Relaxed structures from a DFT study of the aqueous cleavage of the Si-C bond of Si(OH)F2-CH3 (a cluster model of a low-k organosilicate) by water; 3 further explicit waters

They can include metastable forms and fragments. Learned potentials proposed many of the starting structures.

The reactants' complex (1 C, 2 F, 12 H, 5 O and 1 Si atoms, singlet), relaxed in B3LYP-D4 in a continuum of water:
21
pbc="F F F"
O 0.119 -0.712 1.557
Si -0.941 0.497 1.726
F -0.08 1.776 2.2
F -1.873 0.198 3.011
C -1.977 0.894 0.274
O 1.458 1.314 -1.44
O 2.668 0.103 0.714
O -0.02 -0.758 -2.436
O -0.208 -2.441 -0.336
H 1.844 -0.212 1.146
H -2.677 1.712 0.506
H -2.558 0.009 -0.031
H -1.341 1.199 -0.57
H 0.876 2.005 -1.09
H 0.481 -1.112 -3.186
H 1.927 0.948 -0.649
H 3.077 0.702 1.357
H 0.519 0.006 -2.102
H -0.164 -1.872 -1.153
H -1.094 -2.833 -0.341
H -0.036 -1.422 0.845

The products' complex (1 C, 2 F, 12 H, 5 O and 1 Si atoms, singlet), relaxed in B3LYP-D4 in a continuum of water:
21
pbc="F F F"
O 0.739 1.047 -1.775
Si 0.383 -0.398 -2.359
F 1.75 -1.239 -2.388
F -0.018 -0.306 -3.911
C 2.098 -0.446 1.08
O -0.805 -1.223 -1.667
O -1.162 -1.606 0.943
O -0.972 2.463 -0.433
O -1.559 1.022 1.784
H 0.071 1.602 -1.255
H 2.508 -0.656 2.079
H 2.87 0.025 0.455
H 1.776 -1.388 0.612
H -0.892 -1.359 -0.684
H 1.237 0.23 1.169
H -0.396 -2.015 1.378
H -1.902 -2.214 1.106
H -0.579 3.299 -0.138
H -1.203 1.971 0.4
H -1.461 0.075 1.537
H -2.481 1.117 2.066

An intermediate (1 C, 2 F, 12 H, 5 O and 1 Si atoms, singlet), relaxed in B3LYP-D4 in a continuum of water:
21
pbc="F F F"
O 1.527 0.051 0.338
Si 1.16 -0.654 -1.135
F 2.79 -0.895 -1.538
F 0.899 -2.275 -1.116
C 0.705 0.344 -2.634
O -1.194 -1.767 1.766
O -0.137 0.705 2.404
O -0.708 -0.58 -0.575
O -1.522 1.812 0.282
H 2.477 0.164 0.495
H 0.001 1.153 -2.386
H 1.592 0.778 -3.117
H 0.204 -0.311 -3.366
H -0.916 -0.951 2.241
H -2.134 -1.879 1.976
H 0.315 1.069 3.18
H 0.568 0.511 1.738
H -1.056 0.336 -0.368
H -0.929 -1.122 0.238
H -2.482 1.887 0.401
H -1.161 1.624 1.177
